Relaxed surfaces of SrNiO3 (Pnma)

Miller indices refer to the conventional cell with roughly a = 4.8 Å, b = 5.4 Å, c = 9.2 Å. A slab's termination, or an adsorbate's site, needn't be the most stable one. Unless it was free, the lattice is the bulk crystal's, which may come from another functional.

A (011) slab (12 Ni, 36 O and 12 Sr atoms), relaxed in r2SCAN:
60
Lattice="4.8304 0 0 0 10.6895 0 0 0 27.8386" pbc="T T F"
O 3.2 0.061 7.815
O 4.046 5.405 7.815
Sr 3.618 2.735 7.944
Sr 3.628 8.08 7.944
O 0.752 1.323 8.559
O 1.66 4.147 8.562
O 1.663 6.668 8.559
O 0.755 9.492 8.562
Ni 1.972 0.063 9.21
Ni 4.4 0.063 9.234
Ni 0.443 5.408 9.21
Ni 2.846 5.407 9.234
O 3.166 1.298 9.942
O 4.082 4.176 9.947
O 4.079 6.643 9.942
O 3.163 9.521 9.947
O 0.77 0.065 10.667
O 1.645 5.41 10.667
Sr 1.184 2.745 10.844
Sr 1.231 8.089 10.844
Sr 3.618 0.101 12.342
Sr 3.628 5.446 12.342
O 3.15 2.778 12.498
O 4.096 8.123 12.498
O 0.729 1.552 13.223
O 0.724 4.013 13.204
O 1.686 6.897 13.223
O 1.691 9.358 13.204
Ni 1.951 2.789 13.918
Ni 4.366 2.787 13.921
Ni 0.464 8.134 13.918
Ni 2.879 8.132 13.921
O 3.14 1.563 14.635
O 3.145 4.024 14.615
O 4.106 6.908 14.635
O 4.101 9.369 14.615
O 0.735 2.798 15.34
O 1.681 8.143 15.34
Sr 1.213 0.13 15.496
Sr 1.202 5.475 15.496
Sr 3.6 2.831 16.994
Sr 3.646 8.176 16.994
O 4.06 0.166 17.172
O 3.185 5.511 17.172
O 1.667 1.4 17.891
O 0.751 4.278 17.897
O 0.748 6.745 17.891
O 1.664 9.623 17.897
Ni 0.431 0.169 18.605
Ni 2.858 0.168 18.629
Ni 1.985 5.513 18.605
Ni 4.387 5.512 18.629
O 4.076 1.429 19.276
O 3.167 4.253 19.279
O 3.17 6.774 19.276
O 4.079 9.597 19.279
Sr 1.203 2.841 19.895
Sr 1.213 8.186 19.895
O 1.631 0.171 20.023
O 0.784 5.515 20.023

A (001) slab (8 Ni, 24 O and 8 Sr atoms), relaxed in r2SCAN:
40
Lattice="4.8304 0 0 0 5.4022 0 0 0 32.2954" pbc="T T F"
O 1.651 1.351 7.783
Sr 1.277 4.052 7.936
O 4.09 0.088 8.524
O 4.09 2.613 8.524
Ni 0.445 1.351 9.197
Ni 2.875 1.351 9.177
O 1.676 0.118 9.913
O 1.676 2.583 9.913
O 4.08 1.351 10.633
Sr 3.63 4.052 10.791
Sr 1.193 1.351 12.289
O 0.734 4.052 12.422
O 3.15 2.822 13.136
O 3.15 5.282 13.136
Ni 1.956 4.052 13.843
Ni 4.372 4.052 13.846
O 0.736 2.822 14.552
O 0.736 5.281 14.552
O 3.147 4.052 15.263
Sr 3.61 1.351 15.367
Sr 1.221 4.052 16.929
O 1.683 1.351 17.033
O 4.094 0.121 17.744
O 4.094 2.58 17.744
Ni 0.458 1.351 18.45
Ni 2.874 1.351 18.452
O 1.68 0.121 19.16
O 1.68 2.58 19.16
O 4.096 1.351 19.873
Sr 3.637 4.052 20.007
Sr 1.201 1.351 21.504
O 0.75 4.052 21.662
O 3.154 2.819 22.382
O 3.154 5.284 22.382
Ni 1.956 4.052 23.118
Ni 4.385 4.052 23.098
O 0.74 2.789 23.771
O 0.74 5.314 23.771
Sr 3.554 1.351 24.36
O 3.18 4.052 24.513

A (102) slab (16 Ni, 48 O and 16 Sr atoms), relaxed in r2SCAN with the first 30 atoms held:
80
Lattice="5.4022 0 0 0 13.3572 0 0 0 28.7429" pbc="T T F"
O 4.052 6.453 12.187
Sr 1.351 6.041 12.428
Ni 4.052 8.295 12.393
Sr 4.052 12.702 12.445
O 4.052 10.16 12.572
O 1.351 12.443 12.845
Ni 1.351 0.951 13.025
Sr 4.052 3.205 12.99
Sr 1.351 9.901 12.973
O 1.351 2.792 13.231
O 2.823 7.92 13.731
O 5.28 7.92 13.731
Ni 4.052 6.546 14.059
O 0.122 0.56 14.382
O 2.579 0.56 14.382
O 2.823 5.192 14.371
O 5.28 5.192 14.371
Ni 1.351 12.563 14.695
O 0.122 11.189 15.022
O 2.579 11.189 15.022
O 4.052 2.96 15.523
Ni 4.052 4.801 15.729
Sr 1.351 2.547 15.764
Sr 4.052 9.209 15.78
O 4.052 6.667 15.908
O 1.351 8.949 16.181
Sr 1.351 6.407 16.309
Sr 4.052 13.068 16.325
Ni 1.351 10.814 16.361
O 1.351 12.656 16.566
O 0.707 7.697 7.523
O 2.147 7.696 7.544
Ni 1.413 6.084 8.014
O 0.409 11.9 8.07
O 0.155 4.81 8.393
O 2.661 4.806 8.419
O 4.182 9.958 8.883
Sr 1.384 9.767 8.98
Ni 4.371 11.844 9.067
O 4.092 0.258 9.164
Sr 4.12 2.779 9.22
O 1.401 2.562 9.51
Sr 4.093 6.758 9.619
Sr 1.484 0.027 9.696
Ni 1.396 4.416 9.701
O 1.391 6.281 9.872
O 2.885 11.443 10.325
O 5.328 11.4 10.52
Ni 4.065 10.049 10.711
O 2.837 8.684 11.009
O 0.139 4.031 11.051
O 2.614 4.029 11.075
O 5.291 8.665 11.052
Ni 1.373 2.69 11.367
O 0.137 1.323 11.679
O 2.604 1.331 11.718
O 2.81 4.424 17.074
O 5.292 4.437 17.07
Ni 4.064 3.058 17.392
O 2.843 1.706 17.712
O 5.325 1.745 17.707
O 0.112 10.422 17.735
O 2.557 10.422 17.74
Ni 1.322 9.057 18.062
O 0.047 7.687 18.386
O 2.614 7.702 18.428
Sr 4.034 5.705 18.885
O 4.175 12.84 18.854
Ni 4.104 1.342 19.081
Sr 1.461 12.531 19.091
O 4.071 3.217 19.253
Sr 1.359 2.948 19.552
Sr 3.97 9.655 19.58
Ni 1.307 7.267 19.706
O 1.34 5.518 19.787
O 1.279 9.104 19.934
O 2.84 0.993 20.361
O 5.331 0.96 20.404
Ni 4.041 12.97 20.701
O 3.123 11.558 20.903

A (221) slab (24 Ni, 72 O and 24 Sr atoms), relaxed in r2SCAN:
120
Lattice="7.2469 0 0 3.2197 18.7961 0 0 0 25.7226" pbc="T T F"
O 4.581 2.665 7.807
O 1.416 8.222 7.919
Sr 0.176 0.176 8.053
O 3.899 16.556 8.133
O 5.095 1.366 8.164
O 6.402 12.177 8.166
O 7.835 15.195 8.239
O 2.33 5.901 8.272
Ni 9.532 15.945 8.277
Ni 8.026 6.67 8.422
O 3.198 10.648 8.375
Ni 4.862 11.422 8.454
Sr 8.735 12.815 8.534
Ni 3.286 1.608 8.558
O 6.196 7.333 8.604
O 1.583 2.319 8.723
Sr 5.423 14.589 8.786
Sr 3.686 7.835 8.944
O 7.143 5.045 9.015
O 2.429 0.129 9.25
O 4.01 12.599 9.546
O 8.827 17.208 9.471
Sr 7.386 9.385 9.554
O 9.714 14.846 9.803
O 5.055 10.336 9.916
Sr 5.828 3.205 10.046
O 4.574 5.514 10.064
Ni 6.293 6.257 10.087
Ni 8.008 15.614 10.059
Sr 2.146 4.559 10.242
O 8.007 6.968 10.194
Ni 3.296 10.925 10.22
O 7.177 0.735 10.321
Ni 1.67 1.42 10.354
O 3.41 2.113 10.385
O 6.272 16.3 10.356
O 8.798 11.535 10.508
O 7.188 14.027 10.67
O 2.585 9.34 10.837
Sr 3.758 16.95 11.059
Sr 7.401 18.491 11.202
O 5.457 7.467 11.27
O 0.869 2.689 11.483
O 6.396 5.212 11.681
O 4.682 14.53 11.779
Ni 4.682 5.892 11.864
Sr 5.864 12.111 11.879
Ni 6.418 15.246 11.856
O 8.14 15.955 11.9
O 1.759 0.421 11.952
O 7.28 9.775 12.022
O 3.463 11.272 12.05
Ni 7.287 1.139 12.123
O 2.937 6.541 12.131
Ni 8.989 10.509 12.059
Sr 9.472 13.625 12.206
O 5.57 1.835 12.316
O 3.89 4.31 12.508
O 9.698 18.369 12.715
Sr 7.828 7.227 12.771
Sr 4.253 8.81 12.952
O 5.603 16.464 13.008
O 8.192 11.726 13.215
O 6.511 14.202 13.407
Sr 2.61 2.411 13.516
O 1.898 9.496 13.592
Ni 4.794 14.897 13.599
O 1.372 4.765 13.673
Ni 3.092 5.528 13.663
O 4.801 6.262 13.7
O 3.941 0.082 13.822
Sr 6.218 3.926 13.843
O 3.075 15.615 13.771
Ni 5.663 0.79 13.867
O 7.4 1.506 13.944
Ni 7.399 10.145 13.858
O 5.685 10.825 14.041
O 3.966 13.348 14.24
O 6.625 8.569 14.453
Sr 7.9 16.341 14.52
Sr 4.296 17.883 14.664
O 2.25 6.697 14.886
O 4.893 2.009 15.052
O 3.283 4.502 15.214
O 8.671 13.924 15.337
Ni 3.165 14.617 15.369
O 4.904 15.302 15.402
O 9.03 18.533 15.367
Ni 1.539 5.112 15.502
O 4.074 9.069 15.529
Sr 2.688 11.478 15.48
Ni 5.789 9.78 15.636
Ni 4.074 0.423 15.663
O 7.508 10.522 15.658
Sr 6.253 12.832 15.676
O 7.026 5.701 15.807
O 2.367 1.191 15.92
O 0.825 3.437 16.177
Sr 4.696 6.652 16.168
O 6.474 17.625 16.251
O 9.653 15.908 16.472
O 4.939 10.992 16.708
Sr 8.395 8.202 16.779
Sr 6.658 1.448 16.936
O 3.252 13.718 16.999
O 5.885 8.703 17.118
Sr 3.347 3.222 17.188
Ni 8.796 14.429 17.165
Ni 7.219 4.615 17.268
O 1.637 5.389 17.348
Ni 4.056 9.366 17.3
Ni 2.55 0.092 17.446
O 4.247 0.842 17.484
O 2.505 10.136 17.45
O 5.68 3.86 17.557
O 6.987 14.671 17.559
O 4.155 18.277 17.59
Sr 4.659 15.861 17.669
O 3.419 7.814 17.804
O 7.5 13.372 17.916

A (111) slab (16 Ni, 48 O and 16 Sr atoms), relaxed in r2SCAN:
80
Lattice="7.2469 0 0 3.2197 9.9019 0 0 0 28.831" pbc="T T F"
O 6.393 3.981 7.902
O 5.496 6.335 7.894
Ni 4.845 4.735 8.146
O 3.023 5.37 8.438
O 3.951 3.022 8.453
Sr 7.767 5.823 8.832
O 7.291 8.657 8.801
O 0.131 0.037 8.902
Ni 8.996 9.319 9.052
Sr 2.536 1.052 9.185
O 1.387 3.344 9.562
Ni 3.108 4.054 9.713
Sr 4.255 7.334 9.658
Sr 6.2 2.492 9.765
O 4.816 4.742 9.943
O 4.946 0.383 10.341
O 9.093 7.988 10.273
Ni 7.35 8.597 10.667
O 6.573 6.959 10.981
O 5.645 9.228 11.023
O 3.208 2.731 11.09
O 2.286 5.027 11.11
Ni 1.504 3.381 11.404
O 0.688 1.709 11.726
O 7.009 4.002 11.763
O 4.031 7.248 12.208
Ni 5.755 7.93 12.374
Sr 4.591 4.577 12.497
O 7.485 8.62 12.539
Sr 9.863 9.557 12.462
O 5.403 2.011 12.9
Sr 8.251 6.043 12.983
Sr 2.996 1.101 13.06
Ni 7.137 2.709 13.078
O 1.599 3.398 13.28
O 5.869 6.646 13.712
O 4.964 8.928 13.732
Ni 4.145 7.282 14.073
O 7.236 1.408 14.424
O 6.319 3.69 14.441
O 3.35 5.638 14.39
O 9.68 7.92 14.407
Ni 5.524 2.046 14.758
O 4.705 0.4 15.099
O 3.8 2.682 15.119
O 8.07 5.93 15.551
Sr 1.418 3.285 15.848
Ni 2.532 6.619 15.753
Sr 6.673 8.227 15.771
O 4.266 7.317 15.931
O 2.184 0.708 16.292
Sr 5.078 4.751 16.334
Sr 10.273 9.673 16.369
Ni 3.914 1.398 16.457
O 5.638 2.08 16.623
O 2.66 5.326 17.068
O 8.981 7.619 17.105
Ni 8.165 5.947 17.427
O 7.383 4.301 17.721
O 6.461 6.597 17.741
O 4.025 0.1 17.808
O 3.096 2.369 17.85
Ni 2.32 0.731 18.164
O 4.723 8.945 18.49
O 0.576 1.34 18.558
O 4.853 4.586 18.888
Ni 6.561 5.274 19.118
Sr 3.47 6.836 19.066
Sr 5.414 1.994 19.173
O 8.282 5.984 19.269
Sr 7.134 8.276 19.646
Ni 0.673 0.009 19.779
O 9.538 9.291 19.929
O 2.378 0.671 20.03
Sr 1.902 3.505 19.999
O 6.646 3.958 20.393
O 5.719 6.306 20.378
Ni 4.824 4.593 20.685
O 4.173 2.993 20.937
O 3.276 5.347 20.929

A (212) slab (24 Ni, 72 O and 24 Sr atoms), relaxed in r2SCAN:
120
Lattice="10.4122 0 0 -2.2409 11.621 0 0 0 27.2619" pbc="T T F"
O 3.959 8.23 7.51
O 8.703 3.486 7.754
O 1.259 11.589 7.951
O -0.705 4.441 8.136
O 8.051 9.074 8.166
O 5.432 1.537 8.345
Sr -0.58 7.446 8.314
Ni 2.715 7.576 8.448
Sr 3.485 10.733 8.586
Ni 3.713 1.562 8.652
Sr 5.979 7.475 8.699
O 1.423 8.915 8.708
Ni 7.092 10.431 8.698
Ni 8.07 4.819 8.834
O 8.226 0.253 8.885
O 1.819 1.744 9.029
O 6.276 4.952 9.27
O 3.703 3.329 9.493
O 1.442 6.593 9.507
Sr 9.913 2.261 9.73
O 8.169 6.458 9.736
Sr -0.2 10.875 9.702
O 5.864 9.621 9.785
O 3.353 7.979 10.126
O 7.813 11.1 10.247
O 3.72 1.08 10.38
Sr 6.02 2.558 10.422
Ni 1.529 8.207 10.433
Ni 2.505 2.466 10.567
O 8.212 4.116 10.632
Ni 5.967 11.28 10.656
O -0.323 8.368 10.777
O 1.281 3.873 10.855
Sr 3.425 5.386 10.896
Ni 7.004 5.528 10.881
O 4.166 11.418 11.023
O 5.819 6.948 11.136
O 1.594 9.862 11.33
O 8.29 1.291 11.505
O 1.316 1.573 11.743
Sr -0.322 5.733 11.666
Sr 7.659 8.776 11.855
O 5.817 4.65 12.006
O 3.194 3.111 12.212
O 1.552 7.553 12.192
Ni 0.384 8.982 12.412
Sr 3.843 9.027 12.415
O 6.038 10.622 12.413
O 7.718 6.14 12.511
Ni 1.386 3.224 12.586
O -0.806 10.411 12.638
Ni 7.088 0.431 12.653
Sr 3.579 0.45 12.825
O 5.908 1.835 12.912
Ni 5.887 6.29 12.876
O -0.429 3.384 13.007
O 4.079 6.44 13.234
Sr 10.153 0.705 13.468
O 1.461 4.891 13.463
O -0.829 8.101 13.536
O 5.967 7.951 13.726
Sr 7.638 3.726 13.793
O 3.677 11.162 13.799
O 1.059 9.612 14.028
O 7.808 1.047 14.255
O 1.471 2.596 14.35
Sr 3.8 3.981 14.437
Ni -0.749 9.763 14.386
Ni 0.29 4 14.609
O 5.944 5.642 14.624
Ni 5.993 1.207 14.676
O -0.9 5.431 14.849
Sr 1.295 7.025 14.847
Ni 4.754 7.071 14.85
O 7.832 9.912 14.751
O 4.184 1.321 15.05
O 3.586 8.5 15.07
O -0.679 11.402 15.256
Sr 7.891 7.277 15.407
O 6.063 2.858 15.519
Sr 5.46 10.32 15.596
O 9.501 3.141 15.757
O 3.544 6.191 15.932
O -0.681 9.105 16.126
O 0.972 4.635 16.238
O 6.098 0.558 16.407
Ni -1.866 10.525 16.381
Sr 1.713 10.667 16.366
O 5.461 7.684 16.485
O 9.58 0.316 16.63
Ni -0.829 4.773 16.606
Ni 4.873 1.966 16.695
Sr 1.358 1.874 16.84
Ni 3.609 7.845 16.829
O 3.659 3.351 16.882
O 7.737 4.953 17.015
O 1.785 8.074 17.136
Sr 7.879 2.171 17.532
O -0.726 6.432 17.477
O 7.381 9.594 17.526
Sr 5.338 5.178 17.56
O 3.676 1.102 17.768
O 3.696 9.46 17.755
O -1.138 11.101 17.992
O 5.56 2.687 18.233
O 9.565 4.179 18.377
Ni 7.48 11.234 18.428
Ni 3.666 2.869 18.61
Ni 8.458 5.622 18.564
O 3.715 7.138 18.554
Sr -0.841 8.578 18.563
Sr 1.653 5.319 18.676
Ni 2.423 8.476 18.814
O 1.947 2.895 18.917
Sr 5.718 8.607 18.947
O 7.499 6.978 19.096
O 5.843 11.612 19.126
O 3.879 4.463 19.311
O 9.088 0.945 19.508
O 1.179 7.823 19.752

A (223) slab (28 Ni, 84 O and 28 Sr atoms), relaxed in r2SCAN:
140
Lattice="7.2469 0 0 2.4123 21.3781 0 0 0 27.3044" pbc="T T F"
O 6.37 2.827 7.92
O 6.341 19.06 7.979
O 2.531 19.974 8.216
O 3.925 1.82 8.305
Ni 4.825 3.551 8.265
O 5.484 5.167 8.254
Ni 8.089 19.541 8.297
O 3.005 4.144 8.645
Sr 4.904 21.168 8.743
Sr 3.355 17.624 8.782
Sr 7.748 4.515 9.114
O 8.211 18.057 9.291
O 1.357 1.981 9.45
O 2.467 12.599 9.431
O 7.284 7.314 9.519
Sr 6.143 1.111 9.577
Ni 3.085 2.651 9.71
O 8.88 14.937 9.747
O 3.348 8.557 9.813
O 7.268 11.56 9.819
Ni 8.166 13.308 9.774
O 5.613 16.949 9.839
Ni 6.464 18.586 9.78
O 7.343 20.299 9.753
Ni 1.745 7.919 9.868
O 4.794 3.29 10.043
O 6.324 13.856 10.146
Sr 4.243 5.881 10.161
Sr 5.796 9.508 10.229
O 4.779 19.184 10.274
Sr 3.841 14.205 10.791
O 3.188 1.131 10.865
O 1.83 6.416 10.869
Sr 2.225 10.829 11.036
O 4.673 11.687 10.961
O 3.179 17.056 11.105
O 2.27 3.399 11.237
Ni 6.406 12.375 11.216
O 0.664 0.029 11.322
Ni 1.485 1.728 11.276
O 8.17 8.68 11.294
O 6.552 5.308 11.414
Ni 7.336 6.967 11.357
Ni 4.906 17.675 11.392
O 8.103 13.043 11.548
Sr 7.451 15.704 11.544
O 6.647 18.292 11.623
O 6.995 2.296 11.735
O 5.635 7.547 11.798
Sr 8.976 19.271 11.794
O 6.479 10.859 12.388
O 5.388 0.159 12.539
O 5.04 16.174 12.46
Sr 4.562 2.719 12.585
Sr 5.355 20.595 12.595
O 4.007 5.407 12.654
O 5.554 13.123 12.734
Ni 7.129 0.813 12.83
Ni 4.773 11.452 12.793
Ni 5.725 6.052 12.939
O 3.936 9.761 12.874
Ni 3.325 16.724 12.936
O 4.136 18.42 12.928
O 2.55 15.05 12.963
O 1.591 1.453 13.13
Sr 0.988 4.097 13.233
O 7.464 6.706 13.21
O 3.03 12.021 13.247
Sr 2.62 7.635 13.25
O 8.86 17.296 13.381
O 2.414 20.683 13.924
O 5.832 4.579 14.058
Sr 6.242 8.966 14.054
O 1.398 9.895 14.094
Sr 7.874 12.504 14.071
O 7.271 15.147 14.175
O 6.312 1.551 14.341
O 4.926 6.84 14.43
Ni 3.137 10.548 14.366
O 7.138 19.559 14.376
Ni 7.949 21.255 14.368
Ni 4.089 5.149 14.512
Ni 8.979 15.788 14.474
O 3.308 3.478 14.571
O 4.855 11.193 14.65
Sr 4.3 13.882 14.719
Sr 5.919 17.384 14.71
O 3.822 0.427 14.845
O 3.474 16.442 14.765
O 2.383 5.742 14.917
O 3.227 9.054 15.506
Sr 2.298 18.708 15.51
O 1.867 14.304 15.569
O 4.627 19.687 15.682
Sr 1.41 0.897 15.76
O 0.759 3.558 15.757
Ni 1.525 9.634 15.948
O 2.31 11.293 15.891
Ni 6.368 20.304 15.912
O 7.939 7.92 16.011
Ni 7.377 14.873 16.028
O 8.197 16.572 15.983
Ni 2.455 4.226 16.088
O 6.591 13.202 16.067
O 8.095 20.923 16.199
O 4.189 4.914 16.343
Sr 6.637 5.772 16.269
O 7.032 10.185 16.436
O 5.674 15.47 16.44
Sr 5.021 2.395 16.513
O 6.495 18.795 17.03
Sr 3.066 7.093 17.075
Sr 4.618 10.72 17.143
O 2.538 2.745 17.159
O 4.068 13.311 17.262
Ni 7.116 8.682 17.437
Ni 0.696 3.293 17.531
O 1.594 5.041 17.485
O 5.514 8.044 17.491
Ni 4.81 19.393 17.525
O 5.661 21.03 17.465
O 7.229 1.664 17.558
Ni 5.777 13.95 17.595
O 3.931 17.68 17.552
Sr 2.719 15.49 17.728
O 1.578 9.287 17.786
O 6.395 4.002 17.873
O 7.505 14.62 17.855
O 3.063 19.922 18.013
Sr 8.36 12.086 18.191
Sr 7.919 20.355 18.523
Sr 6.37 16.811 18.562
O 5.857 12.456 18.659
Ni 4.036 13.05 19.04
O 4.937 14.781 18.999
Ni 3.185 18.438 19.007
O 3.377 11.433 19.051
O 8.743 18.005 19.089
O 4.933 18.919 19.326
O 2.492 13.774 19.385

A (223) slab (28 Ni, 84 O and 28 Sr atoms), relaxed in r2SCAN with the first 58 atoms held:
140
Lattice="7.2469 0 0 2.4123 21.3781 0 0 0 25.7508" pbc="T T F"
Sr 2.207 10.785 10.945
O 4.609 11.733 10.948
Sr 3.817 14.335 10.937
O 1.836 6.371 10.978
O 3.223 16.978 11.118
Ni 1.508 1.702 11.228
O 2.301 3.376 11.18
Ni 6.338 12.393 11.229
O 0.692 0.017 11.3
O 8.17 8.625 11.344
Ni 7.353 6.939 11.416
Ni 4.936 17.626 11.414
O 6.56 5.265 11.463
O 8.051 13.041 11.525
O 7.026 2.27 11.666
Sr 7.457 15.684 11.706
O 6.665 18.286 11.696
Sr 9.067 19.234 11.699
O 5.641 7.515 11.836
O 6.441 10.905 12.361
O 5.416 0.134 12.501
Sr 4.625 2.736 12.491
O 5.055 16.15 12.532
Sr 5.427 20.565 12.498
O 4.031 5.379 12.672
O 5.521 13.155 12.734
Ni 7.145 0.794 12.783
Ni 4.728 11.481 12.782
O 3.911 9.796 12.853
O 4.143 18.404 12.898
Ni 5.744 6.027 12.968
O 2.533 15.045 13.017
Ni 3.326 16.719 12.969
O 1.611 1.443 13.079
O 7.473 6.687 13.25
O 2.999 12.05 13.219
Sr 1.017 4.085 13.26
Sr 2.627 7.635 13.252
O 8.86 17.294 13.39
O 2.414 20.685 13.915
Sr 7.844 12.516 14.044
O 5.863 4.551 14.085
Sr 6.235 8.966 14.052
O 1.389 9.914 14.055
O 7.251 15.158 14.225
O 6.329 1.556 14.288
Ni 3.118 10.574 14.337
Ni 7.948 21.26 14.335
O 7.131 19.575 14.407
Ni 4.134 5.12 14.523
O 4.95 6.805 14.451
Ni 8.963 15.807 14.521
O 3.341 3.446 14.571
O 4.831 11.222 14.633
O 3.806 0.451 14.773
Sr 4.237 13.864 14.814
O 3.445 16.466 14.803
Sr 5.847 17.414 14.806
O 5.017 8.872 7.731
O 7.878 13.67 7.81
O 6.423 2.768 7.901
O 4.505 10.191 7.995
O 6.356 18.656 7.952
Ni 2.343 14.309 8.091
O 4.039 14.911 8.129
Sr 6.789 15.881 8.148
Ni 4.884 3.49 8.237
O 5.524 5.097 8.248
Ni 8.13 19.288 8.2
O 2.545 19.8 8.207
O 3.974 1.723 8.272
Ni 3.268 8.805 8.324
O 2.605 7.155 8.397
Sr 5.046 12.507 8.36
O 3.061 4.042 8.577
Sr 4.946 21.1 8.735
O 1.632 9.372 8.802
Sr 3.433 17.468 8.757
Sr 0.583 4.557 9.103
O 2.545 12.731 9.27
O 8.221 17.765 9.295
O 1.395 1.912 9.394
Sr 6.161 1.015 9.525
O 7.266 7.175 9.584
Ni 8.013 13.308 9.636
O 8.755 15.063 9.584
Ni 3.122 2.581 9.659
O 7.108 11.64 9.729
O 7.336 20.159 9.653
Ni 1.699 7.843 9.845
Ni 6.53 18.487 9.803
O 5.687 16.812 9.947
O 4.825 3.217 10.004
Sr 4.18 5.857 10.108
O 3.517 8.589 10.088
Sr 6.022 9.326 10.07
O 6.224 13.9 10.09
O 4.817 19.086 10.256
O 3.212 1.077 10.828
O 2.43 5.745 14.923
O 3.238 9.113 15.495
Sr 1.462 0.965 15.643
O 0.817 3.604 15.747
O 1.83 14.3 15.661
Sr 9.279 18.873 15.681
O 4.537 19.611 15.663
O 2.368 11.388 15.804
Ni 1.524 9.713 15.948
Ni 6.355 20.357 15.906
O 8.193 16.56 16.022
Ni 2.52 4.241 16.092
O 7.965 8.04 16.098
Ni 7.289 14.892 16.115
Sr 6.728 5.806 16.226
O 6.546 13.137 16.166
O 8.035 21.025 16.166
O 4.247 4.909 16.357
O 7.08 10.434 16.456
O 5.509 15.468 16.481
Sr 5.059 2.264 16.648
O 6.422 18.828 16.949
Sr 3.109 7.099 17.016
Sr 4.621 10.732 16.994
O 2.581 2.78 17.174
Sr 3.009 15.693 17.391
Ni 4.786 19.394 17.426
O 5.449 21.044 17.353
O 7.365 1.724 17.503
Ni 0.758 3.331 17.514
O 1.668 5.099 17.479
O 5.509 8.399 17.544
Ni 7.171 8.912 17.551
Sr 8.513 12.319 17.602
O 4.015 13.288 17.622
Ni 5.712 13.89 17.66
O 6.466 4.054 17.85
O 1.698 9.544 17.799
O 3.549 18.009 17.756
O 7.424 14.53 17.941
O 3.038 19.328 18.02

A (203) slab (24 Ni, 72 O and 24 Sr atoms), relaxed in r2SCAN with the first 40 atoms held:
120
Lattice="5.4022 0 0 0 23.459 0 0 0 26.1266" pbc="T T F"
O 0.122 1.978 11.499
O 2.579 1.978 11.499
Sr 4.052 14.635 11.644
Sr 4.052 10.738 11.653
O 2.823 19.408 11.707
O 5.28 19.408 11.707
O 1.351 14.262 11.941
Ni 1.351 0.682 12.001
Ni 1.351 12.409 11.999
O 4.052 8.24 12.141
O 1.351 10.537 12.087
Ni 4.052 6.368 12.228
Ni 4.052 18.095 12.227
O 4.052 4.515 12.287
O 0.122 22.828 12.52
O 2.579 22.828 12.52
Sr 1.351 4.142 12.584
Sr 1.351 8.039 12.574
O 2.823 16.799 12.729
O 5.28 16.799 12.729
O 0.122 12.216 13.398
O 2.579 12.216 13.398
Sr 4.052 1.414 13.543
O 2.823 6.187 13.606
O 5.28 6.187 13.606
Sr 4.052 20.975 13.552
O 1.351 1.04 13.84
Ni 1.351 10.92 13.9
Ni 1.351 22.647 13.898
O 4.052 18.477 14.04
O 1.351 20.775 13.986
Ni 4.052 4.874 14.126
Ni 4.052 16.605 14.128
O 4.052 14.753 14.186
O 0.122 9.606 14.419
O 2.579 9.606 14.419
Sr 1.351 14.379 14.483
Sr 1.351 18.277 14.474
O 2.823 3.578 14.628
O 5.28 3.578 14.628
O 3.297 22.493 7.641
O 4.724 22.486 7.625
O 0.093 4.934 7.89
O 2.599 4.935 7.891
O 1.094 17.066 7.881
Sr 4.033 17.645 8.038
O 3.984 11.078 8.105
Ni 1.031 15.36 8.051
O 1.297 13.501 8.228
Ni 1.347 3.811 8.276
Ni 4.02 9.352 8.437
Ni 4.021 21 8.384
O 4.04 7.555 8.463
Sr 4.007 13.41 8.471
Sr 1.345 6.825 8.748
O 0.126 2.4 8.753
O 2.569 2.402 8.752
O 2.811 19.692 8.938
O 5.25 19.714 8.915
Sr 1.333 11.027 9
Sr 4.046 0.611 9.573
O 0.105 15.193 9.58
Sr 4.048 4.274 9.716
O 5.301 9.184 9.745
O 2.699 15.179 9.679
O 2.758 9.163 9.755
Ni 1.348 2.169 10.074
O 1.347 4.032 10.058
Ni 1.381 13.949 10.073
O 1.349 0.294 10.188
O 4.036 21.445 10.172
Ni 4.043 7.847 10.308
Ni 4.047 19.577 10.32
O 4.055 17.716 10.404
O 0.101 12.597 10.59
O 2.601 12.581 10.588
Sr 1.368 17.384 10.576
Sr 1.342 21.257 10.611
O 2.824 6.575 10.83
O 5.274 6.582 10.825
O 0.13 22.464 15.312
O 2.578 22.469 15.306
Sr 4.059 7.779 15.499
Sr 4.034 11.644 15.547
O 2.8 16.441 15.538
O 5.302 16.424 15.536
O 1.347 11.3 15.724
Ni 1.355 9.438 15.807
Ni 1.359 21.179 15.822
O 4.053 5.248 15.949
O 1.365 7.569 15.941
Ni 4.053 3.382 16.028
O 4.055 1.473 16.129
Ni 4.02 15.073 16.056
Sr 1.354 1.288 16.304
O 0.079 19.883 16.387
O 2.657 19.894 16.374
Sr 1.357 5.009 16.498
O 2.7 13.848 16.453
O 5.298 13.833 16.551
Sr 4.072 18.006 17.108
O 0.152 9.3 17.213
O 2.59 9.322 17.19
Sr 4.06 22.026 17.238
O 2.807 3.157 17.375
O 5.302 3.16 17.373
Sr 1.393 15.635 17.643
Ni 1.38 8.013 17.743
Ni 1.379 19.715 17.722
O 1.365 21.545 17.653
O 4.105 15.531 17.899
Ni 4.057 1.972 17.969
O 1.402 17.983 18
Sr 1.369 11.375 18.086
Ni 4.375 13.669 18.081
O 4.312 11.963 18.249
O 0.674 6.513 18.481
O 2.104 6.507 18.467
O 3.34 0.469 18.745
O 4.783 0.472 18.74
